Relaxed structures from a DFT study of these cases:
- MoO2Cl2 adsorbed on a full inhibitor layer of butylphosphonic acid (bound by BuPO3H2 + OH* → PC4H10O3* + H2O; 3.4 per nm²) on amorphous MoO3 with 4.1 OH per nm² (a model of molybdenum's native oxide)
- the reaction [C4H9O3P]H* + MoO2Cl2 → [C4H9O3P]MoO2Cl* + HCl at a full inhibitor layer of butylphosphonic acid (bound by BuPO3H2 + OH* → PC4H10O3* + H2O; 3.4 per nm²) on amorphous MoO3 with 4.1 OH per nm² (a model of molybdenum's native oxide)
- MoO2Cl2 adsorbed on a full inhibitor layer of butylphosphonic acid (bound by BuPO3H2 + OH* → PC4H10O3* + H2O; 3.4 per nm²), less one molecule per cell, on amorphous MoO3 with 4.1 OH per nm² (a model of molybdenum's native oxide)
- the reaction O-H* + MoO2Cl2 → O-MoO2Cl* + HCl at a full inhibitor layer of butylphosphonic acid (bound by BuPO3H2 + OH* → PC4H10O3* + H2O; 3.4 per nm²), less one molecule per cell, on amorphous MoO3 with 4.1 OH per nm² (a model of molybdenum's native oxide)
- the reaction [C4H9O3P]H* + MoO2Cl2 → [C4H9O3P]MoO2Cl* + HCl at a full inhibitor layer of butylphosphonic acid (bound by BuPO3H2 + OH* → PC4H10O3* + H2O; 3.4 per nm²), less one molecule per cell, on amorphous MoO3 with 4.1 OH per nm² (a model of molybdenum's native oxide)

They can include metastable forms and reference structures, such as a clean host or a free molecule. Learned potentials proposed many of the starting structures, and made any amorphous part.

A slab (C16H42Mo24O83P4), relaxed in r2SCAN+rVV10 with the first 43 atoms held:
169
Lattice="13 0 0 -6.5 11.2583 0 0 0 30" pbc="T T F"
O -2.151 4.494 6
O -0.95 9.185 7.229
O 8.567 1.091 7.396
Mo -2.117 4.834 7.626
O -1.539 6.527 7.747
O 6.435 5.624 7.984
O 9.152 5.327 8.115
O -0.499 4.087 8.322
O 10.257 3.019 8.43
O 5.813 8.746 8.506
O 2.169 2.164 8.592
O 3.189 4.625 8.637
Mo -1.074 8.255 8.609
O 0.763 7.199 8.722
Mo 8.963 1.84 8.828
O 2.924 8.847 8.979
O 7.749 3.328 9.081
Mo 7.602 5.463 9.164
O -2.623 8.65 9.317
O 4.824 2.537 9.488
Mo 2.947 3.269 9.6
O 0.022 9.267 9.84
O 9.829 0.616 9.915
O -0.38 1.605 9.937
O 7.693 7.056 9.885
Mo 1.635 8.255 9.87
Mo -0.291 3.282 9.985
O -5.095 9.765 10.029
O 7.378 1.193 10.089
Mo 6.277 8.704 10.109
O -2.503 11.09 10.23
Mo 6.331 2.698 10.397
O 1.331 3.843 10.587
O 6.424 4.612 10.554
O -1.199 6.78 10.633
O 5.244 7.024 10.683
O 5.21 9.742 10.908
Mo -3.538 9.984 10.949
O 9.081 5.018 10.977
O -1.529 3.874 11.064
O 2.178 7.141 11.236
O 3.85 4.557 11.278
O 2.118 9.838 11.312
O 3.015 2.039 11.468
Mo 9.044 0.253 11.641
O 9.083 2.431 11.702
Mo 4.905 5.757 11.873
O -2.695 8.587 11.984
O 5.996 2.472 12.067
Mo 9.661 4.033 12.298
Mo -1.502 7.228 12.263
O 7.148 8.317 12.407
O -4.071 10.876 12.366
O 10.323 0.175 12.708
O 0.229 7.751 12.682
O 7.559 0.569 12.863
O -2.132 5.738 12.907
O 6.132 5.12 13.043
O 0.838 1.928 13.139
O 1.54 5.239 13.121
O 3.844 6.579 13.086
Mo 1.872 6.869 13.138
Mo 2.723 1.668 13.153
O 11.164 3.113 13.439
O 4.663 0.747 13.524
O 8.632 4.373 13.649
O 3.307 3.054 13.906
Mo 6.297 1.286 13.959
Mo 7.044 8.478 14.136
O 2.608 8.359 14.348
Mo -0.464 2.469 14.373
O -1.744 7.832 14.399
O 6.386 2.968 14.646
O 5.913 9.769 14.596
O 6.547 6.886 14.825
O -4.397 8.841 14.843
H -2.11 10.345 14.81
O 2.43 0.637 14.9
Mo 6.347 4.907 14.963
O 0.983 6.813 15.007
O 0.348 3.616 15.294
O 6.651 0.349 15.359
O 12.092 1.074 15.382
P 1.798 7.982 15.624
H 0.747 9.953 15.616
O 4.846 4.963 15.686
O -2.282 10.067 15.723
O 3.531 10.474 15.846
O -2.202 3.948 15.993
Mo -2.472 7.994 15.966
O -3.485 6.467 16.149
O 0.947 9.161 16.157
O 7.496 4.891 16.298
Mo 5.131 10.545 16.362
Mo -4 11.009 16.46
Mo 9.48 4.606 16.819
H 2.873 6.289 16.759
O -5.706 10.848 16.815
H 7.365 0.548 16.982
C 2.734 7.349 16.991
H 3.723 7.818 16.97
O -1.236 7.686 17.057
O 5.409 9.025 17.13
O 8.613 2.864 17.163
O -3.629 9.136 17.436
O 3.103 0.847 17.582
H 5.79 2.952 17.605
O 7.71 0.657 17.89
H -0.623 2.876 17.874
H 6.679 8.17 17.869
O 11.325 0.356 17.954
H 0.981 7.511 18.279
O 7.457 7.703 18.276
H 2.324 9.7 18.33
P 7.901 2.149 18.358
O 9.977 4.901 18.401
C 2.07 7.56 18.364
H 1.601 3.786 18.482
H 0.328 4.992 18.539
C 6.276 2.871 18.584
H 4.412 4.958 18.59
H 6.886 4.947 18.751
P -4.391 8.658 18.759
C -0.36 3.012 18.927
H 0.952 1.263 18.989
C 0.71 4.096 19.04
H 2.364 6.721 18.999
H -2.68 7.021 18.977
C 2.488 8.87 19.022
H 5.698 2.137 19.156
H 3.564 8.837 19.225
C 6.299 4.214 19.315
P 11.781 0.453 19.443
H -1.269 3.351 19.437
C 0.08 1.668 19.514
O -4.851 9.849 19.524
O 8.678 2.185 19.628
C 4.904 4.784 19.555
C -3.247 7.648 19.667
H 5.509 6.853 19.828
H 6.772 10.129 19.788
H 9.775 1.431 19.956
O 5.772 10.35 19.968
H 4.296 4.039 20.08
H -2.539 8.355 20.112
H 0.652 9.218 20.113
H 8.395 6.087 20.246
O 10.591 0.843 20.312
H 6.807 4.081 20.275
C 1.724 9.132 20.311
C 4.957 6.076 20.362
C 1.08 4.428 20.48
H 1.758 5.282 20.532
H 0.348 1.756 20.571
H 3.961 6.464 20.579
C -3.913 6.777 20.734
H -2.208 5.485 20.809
H 2.056 10.058 20.782
H 1.58 3.594 20.976
H 1.866 8.319 21.029
H 0.19 4.679 21.065
H 5.461 5.914 21.318
H 8.492 7.396 21.414
C -2.879 5.977 21.52
H 8.939 4.192 21.816
H -2.262 6.662 22.111
C 9.476 4.93 22.416
H 10.222 4.396 23.006
H 8.766 5.387 23.11

A slab (C16H42Mo24O83P4), relaxed in r2SCAN+rVV10 with the first 43 atoms held:
169
Lattice="13 0 0 -6.5 11.2583 0 0 0 30" pbc="T T F"
O -2.151 4.494 6
O -0.95 9.185 7.229
O 8.567 1.091 7.396
Mo -2.117 4.834 7.626
O -1.539 6.527 7.747
O 6.435 5.624 7.984
O 9.152 5.327 8.115
O -0.499 4.087 8.322
O 10.257 3.019 8.43
O 5.813 8.746 8.506
O 2.169 2.164 8.592
O 3.189 4.625 8.637
Mo -1.074 8.255 8.609
O 0.763 7.199 8.722
Mo 8.963 1.84 8.828
O 2.924 8.847 8.979
O 7.749 3.328 9.081
Mo 7.602 5.463 9.164
O -2.623 8.65 9.317
O 4.824 2.537 9.488
Mo 2.947 3.269 9.6
O 0.022 9.267 9.84
O 9.829 0.616 9.915
O -0.38 1.605 9.937
O 7.693 7.056 9.885
Mo 1.635 8.255 9.87
Mo -0.291 3.282 9.985
O -5.095 9.765 10.029
O 7.378 1.193 10.089
Mo 6.277 8.704 10.109
O -2.503 11.09 10.23
Mo 6.331 2.698 10.397
O 1.331 3.843 10.587
O 6.424 4.612 10.554
O -1.199 6.78 10.633
O 5.244 7.024 10.683
O 5.21 9.742 10.908
Mo -3.538 9.984 10.949
O 9.081 5.018 10.977
O -1.529 3.874 11.064
O 2.178 7.141 11.236
O 3.85 4.557 11.278
O 2.118 9.838 11.312
O 3.027 2.036 11.465
Mo 9.038 0.255 11.642
O 9.074 2.429 11.682
Mo 4.908 5.757 11.87
O -2.691 8.586 11.983
O 5.992 2.475 12.067
Mo 9.658 4.025 12.293
Mo -1.504 7.217 12.267
O 7.119 8.339 12.425
O -4.066 10.872 12.368
O 10.32 0.18 12.707
O 0.224 7.715 12.71
O 7.557 0.58 12.872
O -2.131 5.721 12.902
O 6.141 5.144 13.043
Mo 2.726 1.657 13.146
O 0.834 1.883 13.095
O 1.543 5.214 13.096
O 3.848 6.578 13.092
Mo 1.885 6.842 13.136
O 11.146 3.069 13.417
O 4.67 0.752 13.542
O 8.64 4.365 13.649
O 3.282 3.049 13.907
Mo 6.298 1.317 13.963
Mo 7.008 8.505 14.153
Mo -0.471 2.42 14.323
O 2.571 8.405 14.314
O -1.778 7.803 14.412
O 6.337 3.007 14.634
O 5.854 9.774 14.62
O 6.525 6.906 14.841
H -2.089 10.324 14.831
O 2.418 0.627 14.889
O -4.441 8.9 14.856
Mo 6.291 4.938 14.975
O 1.066 6.753 15.025
O 0.332 3.585 15.227
O 6.681 0.426 15.385
O 12.061 1.066 15.379
P 1.733 8.046 15.571
H 0.75 10.057 15.569
O 4.782 5.005 15.677
O -2.287 10.054 15.74
O -2.209 4.1 15.91
O 0.667 9.13 15.877
O 3.487 10.473 15.92
Mo -2.5 7.991 15.981
O -3.61 6.528 16.117
O 7.434 4.893 16.312
Mo 5.103 10.558 16.399
Mo -4.014 11.007 16.453
Mo 9.451 4.665 16.762
H 3.684 7.74 16.849
O -5.722 10.866 16.815
H 7.431 0.569 16.985
O 8.671 2.884 17.11
O -1.3 7.596 17.085
C 2.616 7.643 17.068
H 2.423 6.578 17.241
O 5.401 9.044 17.165
H -0.477 2.686 17.421
O -3.646 9.131 17.448
O 3.108 0.854 17.555
H 5.871 2.99 17.591
H 0.202 4.918 17.604
O 7.812 0.674 17.879
O 11.339 0.376 17.99
H 6.664 8.263 18.005
H 2.343 9.545 18.066
P 7.983 2.176 18.326
H 1.54 4.014 18.287
O 9.965 4.977 18.337
C 2.232 8.482 18.29
C -0.381 3.048 18.444
H 4.697 5.147 18.394
C 0.494 4.299 18.458
O 7.426 7.818 18.459
H 1.172 8.325 18.517
C 6.36 2.887 18.566
H -1.387 3.325 18.775
H 7.114 4.906 18.841
P -4.366 8.755 18.824
H 1.053 1.458 18.897
H 5.784 2.145 19.127
C 0.137 1.892 19.31
C 6.407 4.222 19.319
H -3.085 6.806 19.273
H 4.135 8.328 19.276
P 11.892 0.621 19.434
C 5.045 4.905 19.405
C 3.083 8.128 19.504
O -4.733 10.021 19.518
O 8.768 2.25 19.588
H 3.736 3.169 19.575
C 0.356 5.112 19.738
H 0.999 5.995 19.723
H 3.01 7.053 19.701
C -3.269 7.748 19.791
H -2.317 8.285 19.846
H 6.935 10.343 19.827
H -0.674 5.455 19.858
H 5.179 5.861 19.92
H 9.889 1.584 19.954
O 5.939 10.58 20.043
C 3.995 4.073 20.131
O 10.744 1.066 20.332
H 0.352 2.206 20.336
H 6.795 4.034 20.324
H 3.074 4.64 20.274
H 0.619 4.533 20.628
H 2.737 9.991 20.557
H -2.819 4.937 20.676
C 2.662 8.916 20.736
H 1.628 8.692 21.009
H 4.353 3.769 21.118
H 8.153 7.081 21.116
C -3.847 7.522 21.198
H 3.296 8.681 21.592
C 9.922 5.139 21.715
H -3.973 8.496 21.678
H 8.901 4.781 21.866
H -1.926 6.95 21.985
C -2.968 6.618 22.063
H -2.421 4.536 22.343
H -3.254 6.763 23.109

A slab (C16Cl2H42Mo25O85P4), relaxed in r2SCAN+rVV10 with the first 43 atoms held:
174
Lattice="13 0 0 -6.5 11.2583 0 0 0 30" pbc="T T F"
O -2.151 4.494 6
O -0.95 9.185 7.229
O 8.567 1.091 7.396
Mo -2.117 4.834 7.626
O -1.539 6.527 7.747
O 6.435 5.624 7.984
O 9.152 5.327 8.115
O -0.499 4.087 8.322
O 10.257 3.019 8.43
O 5.813 8.746 8.506
O 2.169 2.164 8.592
O 3.189 4.625 8.637
Mo -1.074 8.255 8.609
O 0.763 7.199 8.722
Mo 8.963 1.84 8.828
O 2.924 8.847 8.979
O 7.749 3.328 9.081
Mo 7.602 5.463 9.164
O -2.623 8.65 9.317
O 4.824 2.537 9.488
Mo 2.947 3.269 9.6
O 0.022 9.267 9.84
O 9.829 0.616 9.915
O -0.38 1.605 9.937
O 7.693 7.056 9.885
Mo 1.635 8.255 9.87
Mo -0.291 3.282 9.985
O -5.095 9.765 10.029
O 7.378 1.193 10.089
Mo 6.277 8.704 10.109
O -2.503 11.09 10.23
Mo 6.331 2.698 10.397
O 1.331 3.843 10.587
O 6.424 4.612 10.554
O -1.199 6.78 10.633
O 5.244 7.024 10.683
O 5.21 9.742 10.908
Mo -3.538 9.984 10.949
O 9.081 5.018 10.977
O -1.529 3.874 11.064
O 2.178 7.141 11.236
O 3.85 4.557 11.278
O 2.118 9.838 11.312
O 3.022 2.037 11.458
Mo 9.046 0.252 11.64
O 9.071 2.431 11.692
Mo 4.904 5.757 11.874
O -2.687 8.59 11.995
O 5.999 2.477 12.068
Mo 9.651 4.028 12.298
Mo -1.505 7.217 12.266
O 7.117 8.324 12.436
O -4.079 10.874 12.36
O 10.326 0.178 12.707
O 0.219 7.733 12.708
O 7.563 0.571 12.862
O -2.134 5.721 12.901
Mo 2.72 1.664 13.141
O 0.835 1.915 13.109
O 6.122 5.117 13.052
O 1.53 5.242 13.112
O 3.845 6.577 13.097
Mo 1.881 6.869 13.139
O 11.127 3.078 13.433
O 4.667 0.746 13.485
O 8.62 4.371 13.648
Mo 6.29 1.285 13.944
O 3.294 3.048 13.903
Mo 7.045 8.469 14.17
Mo -0.469 2.462 14.336
O 2.59 8.454 14.283
O -1.749 7.764 14.429
O 6.374 2.961 14.646
O 5.949 9.77 14.677
O -4.38 8.799 14.844
H -2.097 10.273 14.755
O 2.461 0.607 14.867
O 6.539 6.868 14.853
Mo 6.331 4.902 14.976
O 1.11 6.806 15.04
O 0.322 3.656 15.211
O 6.623 0.333 15.344
O 12.134 1.093 15.394
P 1.884 8.038 15.603
H 0.721 9.928 15.611
O 4.826 4.945 15.684
O -2.244 10.031 15.682
O -2.228 3.946 16.029
Mo -2.45 7.972 16.004
O 3.601 10.482 15.971
O -3.491 6.453 16.236
O 0.979 9.164 16.166
O 7.471 4.857 16.326
Mo 5.21 10.591 16.461
Mo -3.924 11.026 16.451
H 3.955 7.64 16.624
Mo 9.447 4.601 16.84
H 7.219 0.497 16.902
C 2.92 7.465 16.934
O -5.623 10.926 16.851
H 2.776 6.38 16.962
O 8.598 2.781 17.1
O -1.203 7.669 17.077
O 5.525 9.094 17.245
H -0.156 2.663 17.4
O -3.581 9.149 17.42
O 3.252 0.887 17.506
H 5.688 2.895 17.589
H 0.425 4.949 17.596
O 7.568 0.61 17.817
O 11.464 0.445 18.018
H 6.772 8.298 18.101
P 7.825 2.105 18.25
H 1.736 4.054 18.341
C 2.663 8.084 18.309
H 2.841 9.162 18.271
C -0.184 3.078 18.407
C 6.256 2.904 18.527
C 0.683 4.334 18.465
O 9.885 4.786 18.459
O 7.544 7.849 18.531
H -1.22 3.369 18.599
H 1.612 7.955 18.585
H 6.474 3.951 18.769
P -4.239 8.79 18.846
H 1.186 1.524 19.104
H 3.59 3.141 19.115
H 4.606 7.565 19.066
H 0.506 10.577 19.178
H -3.019 6.812 19.283
H 5.173 1.229 19.356
C 0.229 1.975 19.388
H 3.37 6.363 19.388
C 3.56 7.443 19.364
P 12.003 0.682 19.472
O 8.609 2.01 19.527
O -4.59 10.074 19.515
H -2.09 8.28 19.593
C 5.461 2.241 19.655
C 0.487 5.146 19.739
H 1.101 6.048 19.733
C -3.066 7.806 19.735
H -0.556 5.45 19.841
H -5.938 10.401 19.83
C 4.21 3.032 20.012
O 6.067 10.63 20.042
Cl 0.016 9.935 20.189
O 10.823 1.08 20.335
H 4.499 4.043 20.323
H 0.331 2.353 20.41
H 6.093 2.146 20.542
H 0.746 4.581 20.637
C 3.344 8.043 20.746
H 3.54 9.118 20.74
H 3.093 1.354 20.807
C 3.417 2.351 21.118
H 2.316 7.896 21.083
Mo 9.737 2.578 21.161
C -3.409 7.711 21.227
Cl 8.157 4.289 21.286
H 2.532 2.929 21.389
O -1.897 3.541 21.393
H 8.606 7.252 21.354
H -2.296 5.896 21.507
H 4.01 7.588 21.48
H -3.466 8.718 21.65
H -1.382 7.355 21.845
H 4.026 2.237 22.017
C -2.365 6.885 21.969
O 9.42 1.806 22.612
C -2.692 6.736 23.447
H 9.345 6.24 23.581
H -2.742 7.708 23.942
H -1.937 6.137 23.958
